Relaxed point defects in SrSiO3 (Pm-3m)

Each is one defect in a periodic cell, named by the atoms that it adds and removes. Nearby atoms may have rearranged, and its site needn't be the most stable one. Unless it was free, the lattice is the bulk crystal's, which may come from another functional.

Rh in place of one Si atom (O48RhSi15Sr16, charge +1, atomic moments summing to 1.9 μB), loosely relaxed in r2SCAN:
80
Lattice="7.3156 7.3156 0 7.3156 0 -7.3156 0 7.3156 -7.3156" pbc="T T T"
Rh 9.144 9.142 -12.803
Si 12.802 12.8 -12.803
Sr 7.306 3.667 -10.963
O 5.488 5.485 -10.97
Sr 3.666 7.302 -10.964
Sr 7.294 7.3 -10.969
Sr 10.99 10.989 -10.965
O 9.144 9.159 -10.876
O 5.487 3.656 -9.144
O 3.66 5.485 -9.145
Si 5.488 5.484 -9.145
O 7.317 5.484 -9.145
Si 9.144 5.484 -9.145
O 5.487 7.312 -9.145
O 9.144 7.316 -9.143
Si 5.486 9.142 -9.145
O 7.314 9.143 -9.139
Si 9.144 9.146 -9.074
O 10.974 9.143 -9.139
Si 12.802 9.142 -9.145
O 9.144 10.972 -9.138
Si 9.144 12.8 -9.145
Sr 3.665 3.667 -7.327
Sr 7.295 3.669 -7.321
O 5.488 5.484 -7.32
O 9.144 5.493 -7.317
Sr 3.675 7.296 -7.325
Sr 7.307 7.302 -7.326
Sr 10.981 7.303 -7.326
O 5.503 9.141 -7.32
O 9.144 9.142 -7.305
O 12.785 9.141 -7.32
Sr 3.677 10.985 -7.322
Sr 7.307 10.983 -7.327
O 9.144 12.788 -7.321
Si 5.415 1.827 -5.487
O 7.189 1.827 -5.487
O 5.466 3.66 -5.486
O 9.143 3.77 -5.472
Si 1.829 5.415 -5.491
O 3.662 5.47 -5.489
Si 5.486 5.485 -5.487
O 7.31 5.499 -5.486
O 10.978 5.499 -5.486
Si 9.144 5.554 -5.483
O 1.829 7.199 -5.502
O 5.506 7.308 -5.489
O 9.144 7.326 -5.487
O 12.781 7.308 -5.489
O 3.783 9.142 -5.487
Si 5.557 9.142 -5.487
O 7.329 9.142 -5.487
Si 9.144 9.142 -5.487
O 10.958 9.142 -5.487
O 5.507 10.976 -5.486
O 9.144 10.959 -5.487
O 7.31 12.785 -5.489
O 5.469 1.828 -3.654
O 1.828 5.476 -3.658
O 5.484 5.485 -3.654
O 9.144 5.497 -3.654
Sr 3.678 7.3 -3.654
O 5.503 9.144 -3.654
O 9.144 9.142 -3.67
Sr 3.666 3.667 -3.648
Sr 7.297 3.673 -3.649
Sr 7.306 7.302 -3.648
Si 1.828 1.823 -1.9
O 3.659 1.826 -1.836
O 1.828 3.653 -1.832
O 5.484 3.657 -1.829
O 3.655 5.485 -1.83
Si 5.484 5.484 -1.83
O 7.311 5.485 -1.829
O 5.484 7.312 -1.83
O 9.144 7.312 -1.837
O 7.314 9.141 -1.836
O 1.828 1.81 -0.098
O 5.484 5.484 -0.005
Sr 7.297 7.296 -0.009

Rh in place of one Si atom (O48RhSi15Sr16, charge +3, atomic moments summing to 3.7 μB), loosely relaxed in r2SCAN:
80
Lattice="7.3156 7.3156 0 7.3156 0 -7.3156 0 7.3156 -7.3156" pbc="T T T"
Rh 9.143 9.141 -12.803
Si 12.802 12.8 -12.802
O 5.487 5.485 -10.971
Sr 3.665 7.306 -10.971
Sr 7.29 7.291 -10.957
Sr 10.997 10.993 -10.959
Sr 14.618 10.976 -10.974
O 9.145 9.149 -10.874
Si 5.484 5.484 -9.145
O 7.318 5.484 -9.145
Si 9.144 5.485 -9.145
O 5.487 7.312 -9.145
O 9.144 7.317 -9.139
Si 5.487 9.142 -9.146
O 7.316 9.143 -9.137
Si 9.144 9.147 -9.052
O 10.972 9.143 -9.137
Si 12.802 9.142 -9.145
O 9.144 10.969 -9.138
O 12.802 10.971 -9.145
Si 9.144 12.801 -9.145
O 10.972 12.8 -9.145
Sr 3.665 3.663 -7.319
Sr 7.289 3.679 -7.333
O 5.487 5.485 -7.318
O 9.144 5.492 -7.315
Sr 3.679 7.292 -7.332
Sr 7.305 7.309 -7.317
Sr 10.982 7.31 -7.314
O 5.493 9.142 -7.315
O 9.143 9.142 -7.299
O 12.795 9.142 -7.315
Sr 7.307 10.98 -7.321
O 9.144 12.791 -7.316
Si 5.394 1.827 -5.488
O 7.218 1.827 -5.488
O 5.481 3.65 -5.488
O 9.144 3.759 -5.48
Si 1.829 5.394 -5.493
O 3.661 5.474 -5.488
Si 5.486 5.484 -5.487
O 7.312 5.496 -5.486
O 10.976 5.496 -5.487
Si 9.144 5.575 -5.483
O 1.829 7.21 -5.495
O 5.491 7.319 -5.487
O 9.143 7.331 -5.488
O 12.797 7.319 -5.487
O 3.753 9.142 -5.487
Si 5.577 9.142 -5.488
O 7.334 9.142 -5.487
Si 9.144 9.142 -5.487
O 10.953 9.142 -5.487
O 5.491 10.965 -5.488
O 9.143 10.953 -5.486
O 7.312 12.789 -5.488
O 5.479 1.826 -3.66
Sr 3.669 3.66 -3.66
O 1.828 5.477 -3.66
O 5.485 5.484 -3.655
O 9.144 5.493 -3.66
Sr 7.307 7.305 -3.653
O 5.493 9.141 -3.66
O 9.144 9.143 -3.675
Sr 7.291 3.676 -3.642
Sr 3.683 7.29 -3.641
Si 1.829 1.822 -1.922
O 3.657 1.827 -1.837
O 1.829 3.652 -1.836
O 5.485 3.655 -1.83
O 3.654 5.484 -1.829
Si 5.488 5.484 -1.829
O 7.315 5.484 -1.83
O 5.485 7.312 -1.829
O 9.144 7.316 -1.837
O 7.316 9.142 -1.837
O 1.828 1.82 -0.101
Sr 3.684 3.68 -0.017
O 5.485 5.485 -0.003
Sr 7.294 7.292 -0.018

Rh in place of one Si atom (O48RhSi15Sr16, charge -3, atomic moments summing to 2 μB), relaxed in r2SCAN:
80
Lattice="7.3156 7.3156 0 7.3156 0 -7.3156 0 7.3156 -7.3156" pbc="T T T"
Sr 7.37 7.365 -14.58
Sr 10.919 10.917 -14.576
Rh 9.144 9.142 -12.803
Si 12.802 12.8 -12.803
O 5.487 5.485 -10.959
Sr 7.369 7.368 -11.028
Sr 10.919 7.368 -11.029
Sr 7.367 10.919 -11.027
Sr 10.92 10.919 -11.027
Sr 7.286 3.683 -10.946
Sr 3.685 7.285 -10.945
O 9.144 9.143 -10.686
O 5.487 3.67 -9.145
O 3.674 5.484 -9.145
Si 5.487 5.485 -9.145
O 7.302 5.484 -9.145
Si 9.144 5.485 -9.145
O 5.486 7.299 -9.145
O 9.144 7.279 -9.098
Si 5.486 9.142 -9.145
O 7.28 9.142 -9.097
Si 9.144 9.141 -9.067
O 11.007 9.142 -9.097
Si 12.802 9.142 -9.145
O 9.144 11.007 -9.099
Si 9.144 12.8 -9.145
O 9.144 5.532 -7.351
O 5.533 9.142 -7.352
O 12.755 9.142 -7.352
O 9.144 12.753 -7.353
Sr 7.369 3.601 -7.26
Sr 3.686 3.684 -7.344
O 5.487 5.485 -7.331
Sr 7.288 7.286 -7.345
Sr 10.999 7.286 -7.344
Sr 3.603 7.365 -7.264
O 9.144 9.143 -7.295
Sr 7.287 11 -7.345
Si 5.408 1.827 -5.487
O 7.027 1.826 -5.487
O 5.44 3.691 -5.488
O 9.144 3.944 -5.486
Si 1.828 5.406 -5.487
O 3.692 5.437 -5.487
Si 5.486 5.484 -5.487
O 7.28 5.533 -5.488
O 11.008 5.533 -5.488
Si 9.144 5.563 -5.488
O 1.828 7.025 -5.488
O 5.533 7.277 -5.488
O 9.144 7.335 -5.486
O 12.755 7.277 -5.487
O 3.945 9.142 -5.488
Si 5.564 9.142 -5.487
O 7.335 9.142 -5.487
Si 9.144 9.142 -5.487
O 10.953 9.142 -5.487
O 9.144 10.95 -5.488
O 5.533 11.007 -5.488
O 7.28 12.752 -5.487
O 9.144 9.142 -3.68
O 5.439 1.826 -3.623
Sr 3.686 3.683 -3.631
O 1.828 5.436 -3.624
O 5.486 5.485 -3.644
O 9.144 5.531 -3.622
Sr 7.287 7.285 -3.629
O 5.533 9.142 -3.623
Si 1.828 1.827 -1.908
O 3.692 1.827 -1.877
O 1.829 3.69 -1.877
O 9.144 7.277 -1.876
O 7.28 9.143 -1.878
O 5.485 3.67 -1.829
O 3.67 5.484 -1.83
Si 5.485 5.484 -1.829
O 7.299 5.484 -1.83
O 5.485 7.299 -1.829
O 1.828 1.826 -0.288
O 5.486 5.485 -0.016

Rh in place of one Si atom (O48RhSi15Sr16, charge -2, atomic moments summing to 1 μB), loosely relaxed in r2SCAN:
80
Lattice="7.3156 7.3156 0 7.3156 0 -7.3156 0 7.3156 -7.3156" pbc="T T T"
Sr 7.323 7.348 -14.6
Sr 10.955 10.93 -14.595
Rh 9.139 9.14 -12.804
Si 12.796 12.798 -12.803
O 14.611 12.786 -12.803
Sr 7.297 3.678 -10.951
O 5.482 5.483 -10.962
Sr 7.323 7.351 -11.01
Sr 10.954 7.351 -11.011
Sr 7.321 10.932 -11.008
Sr 10.956 10.933 -11.009
Sr 3.666 7.286 -10.95
O 9.139 9.148 -10.773
O 5.481 3.666 -9.145
Si 5.482 5.482 -9.146
O 7.305 5.482 -9.146
Si 9.139 5.483 -9.146
O 5.482 7.298 -9.146
O 9.139 7.287 -9.117
Si 5.481 9.14 -9.146
O 7.293 9.14 -9.128
Si 9.139 9.139 -9.11
O 10.984 9.14 -9.128
Si 12.797 9.14 -9.145
O 9.139 10.994 -9.115
Si 9.139 12.798 -9.146
O 10.977 12.797 -9.146
O 5.544 9.14 -7.357
O 12.734 9.14 -7.357
Sr 7.321 3.614 -7.28
Sr 3.666 3.68 -7.34
O 5.482 5.483 -7.329
O 9.139 5.503 -7.337
Sr 3.639 7.347 -7.283
Sr 7.298 7.286 -7.341
Sr 10.981 7.285 -7.341
O 9.139 9.14 -7.309
Sr 7.298 10.995 -7.34
O 9.138 12.773 -7.339
Si 5.392 1.824 -5.487
O 7.017 1.824 -5.488
O 5.417 3.694 -5.488
O 9.138 3.841 -5.48
Si 1.823 5.454 -5.488
O 3.666 5.471 -5.487
Si 5.481 5.482 -5.488
O 7.296 5.495 -5.488
Si 9.139 5.51 -5.489
O 10.981 5.494 -5.488
O 1.823 7.123 -5.496
O 5.545 7.27 -5.488
O 9.139 7.317 -5.488
O 12.733 7.27 -5.488
O 3.946 9.14 -5.488
Si 5.571 9.14 -5.488
O 7.332 9.139 -5.488
Si 9.139 9.14 -5.488
O 10.947 9.139 -5.488
O 5.545 11.01 -5.488
O 9.139 10.963 -5.488
O 9.139 9.14 -3.667
O 5.418 1.824 -3.619
Sr 3.666 3.678 -3.637
O 1.823 5.461 -3.639
O 5.48 5.483 -3.647
O 9.139 5.506 -3.637
Sr 7.297 7.286 -3.634
O 5.544 9.14 -3.619
Si 1.823 1.825 -1.866
O 1.824 3.677 -1.859
O 9.139 7.286 -1.861
O 3.668 1.825 -1.847
O 5.48 3.667 -1.829
O 3.658 5.482 -1.831
Si 5.481 5.483 -1.83
O 7.301 5.482 -1.83
O 5.48 7.298 -1.831
O 7.294 9.141 -1.847
O 1.824 1.817 -0.203
O 5.481 5.482 -0.014

Rh in place of one Si atom (O48RhSi15Sr16, atomic moments summing to 1 μB), loosely relaxed in r2SCAN:
80
Lattice="7.3156 7.3156 0 7.3156 0 -7.3156 0 7.3156 -7.3156" pbc="T T T"
Rh 9.144 9.142 -12.803
Si 12.801 12.8 -12.803
Sr 7.302 3.666 -10.963
O 5.489 5.486 -10.968
Sr 3.67 7.303 -10.963
Sr 7.319 7.305 -10.978
Sr 10.972 10.986 -10.972
O 9.144 9.168 -10.843
O 5.489 3.657 -9.144
O 3.667 5.484 -9.145
Si 5.489 5.485 -9.145
O 7.312 5.484 -9.145
Si 9.144 5.485 -9.145
O 5.489 7.312 -9.146
O 9.144 7.308 -9.135
Si 5.486 9.143 -9.145
O 7.308 9.143 -9.131
Si 9.144 9.143 -9.094
O 10.98 9.143 -9.131
Si 12.802 9.143 -9.145
O 9.144 10.981 -9.126
Si 9.144 12.8 -9.145
Sr 3.671 3.666 -7.327
Sr 7.318 3.664 -7.312
Sr 10.969 3.664 -7.311
O 5.489 5.484 -7.322
O 9.144 5.508 -7.328
Sr 3.654 7.299 -7.318
Sr 7.305 7.303 -7.327
Sr 10.983 7.303 -7.327
O 5.497 9.141 -7.322
O 9.144 9.142 -7.307
O 12.791 9.14 -7.322
Sr 7.302 10.981 -7.327
O 9.144 12.767 -7.333
Sr 7.318 14.615 -7.318
Si 5.435 1.827 -5.487
O 7.192 1.827 -5.488
O 5.475 3.662 -5.487
O 9.143 3.814 -5.462
Si 1.828 5.433 -5.489
O 3.671 5.456 -5.488
Si 5.486 5.484 -5.487
O 7.301 5.513 -5.486
Si 9.144 5.536 -5.486
O 10.986 5.513 -5.486
O 1.829 7.155 -5.512
O 5.498 7.307 -5.489
O 9.144 7.325 -5.487
O 12.79 7.307 -5.488
O 3.78 9.142 -5.487
Si 5.537 9.142 -5.487
O 7.324 9.142 -5.487
Si 9.144 9.142 -5.487
O 10.964 9.142 -5.487
O 5.498 10.977 -5.487
O 9.144 10.96 -5.487
O 7.301 12.772 -5.488
O 5.476 1.827 -3.653
Sr 7.316 3.67 -3.657
O 5.483 5.486 -3.653
Sr 3.654 7.304 -3.663
O 5.497 9.143 -3.653
O 9.144 9.143 -3.668
Sr 3.67 3.666 -3.648
O 1.828 5.46 -3.646
O 9.144 5.516 -3.641
Sr 7.302 7.303 -3.647
Si 1.828 1.825 -1.881
O 3.664 1.826 -1.844
O 1.828 3.661 -1.84
O 5.483 3.657 -1.828
O 3.66 5.484 -1.829
Si 5.483 5.485 -1.829
O 7.305 5.484 -1.829
O 5.483 7.312 -1.831
O 9.144 7.303 -1.849
O 7.308 9.141 -1.844
O 1.828 1.802 -0.132
O 5.483 5.484 -0.006

Rh in place of one Si atom (O48RhSi15Sr16, charge +2, atomic moments summing to 2.8 μB), relaxed in r2SCAN:
80
Lattice="7.3156 7.3156 0 7.3156 0 -7.3156 0 7.3156 -7.3156" pbc="T T T"
Rh 9.144 9.143 -12.802
Si 12.801 12.8 -12.803
Sr 7.305 3.664 -10.964
Sr 3.667 7.303 -10.961
Sr 7.294 7.291 -10.952
Sr 10.989 10.993 -10.954
O 12.802 12.799 -10.972
O 9.144 9.146 -10.879
Si 5.489 5.485 -9.145
O 7.319 5.484 -9.146
Si 9.144 5.485 -9.145
O 5.487 7.313 -9.146
O 9.144 7.317 -9.137
Si 5.486 9.142 -9.145
O 7.316 9.143 -9.136
Si 9.144 9.145 -9.058
O 10.971 9.143 -9.136
Si 12.801 9.142 -9.145
O 9.144 10.969 -9.137
O 12.803 10.971 -9.145
O 7.316 12.799 -9.146
Si 9.144 12.8 -9.145
O 10.973 12.799 -9.146
Sr 3.669 3.667 -7.328
Sr 7.293 3.679 -7.336
O 5.486 5.485 -7.318
O 9.144 5.493 -7.315
Sr 3.676 7.29 -7.338
Sr 7.303 7.303 -7.327
Sr 10.985 7.303 -7.327
O 5.494 9.142 -7.314
O 9.144 9.142 -7.299
O 12.794 9.141 -7.314
Sr 7.303 10.983 -7.328
O 9.144 12.788 -7.316
Si 5.402 1.826 -5.487
O 7.218 1.826 -5.488
O 5.481 3.65 -5.487
O 9.143 3.761 -5.481
Si 1.828 5.401 -5.491
O 3.662 5.469 -5.485
Si 5.486 5.484 -5.487
O 7.309 5.501 -5.488
O 10.978 5.501 -5.488
Si 9.143 5.568 -5.484
O 1.828 7.208 -5.495
O 5.491 7.318 -5.486
O 9.144 7.329 -5.489
O 12.797 7.318 -5.486
O 3.755 9.142 -5.488
Si 5.571 9.142 -5.488
O 7.331 9.142 -5.488
Si 9.144 9.143 -5.487
O 10.958 9.142 -5.488
O 5.491 10.966 -5.487
O 9.144 10.956 -5.487
O 7.309 12.785 -5.486
O 5.478 1.827 -3.66
O 1.828 5.476 -3.661
O 5.486 5.484 -3.656
O 9.144 5.497 -3.659
O 5.494 9.143 -3.661
O 9.144 9.142 -3.675
Sr 3.667 3.664 -3.648
Sr 7.298 3.679 -3.638
Sr 3.678 7.292 -3.637
Sr 7.306 7.303 -3.646
Si 1.828 1.824 -1.916
O 3.655 1.827 -1.838
O 1.828 3.652 -1.836
O 5.485 3.656 -1.83
O 3.654 5.484 -1.83
Si 5.485 5.485 -1.829
O 5.485 7.313 -1.831
O 9.144 7.316 -1.836
O 7.316 9.142 -1.838
O 1.828 1.822 -0.095
Sr 3.68 3.679 -0.021
O 5.486 5.485 -0.002
Sr 7.296 7.289 -0.023
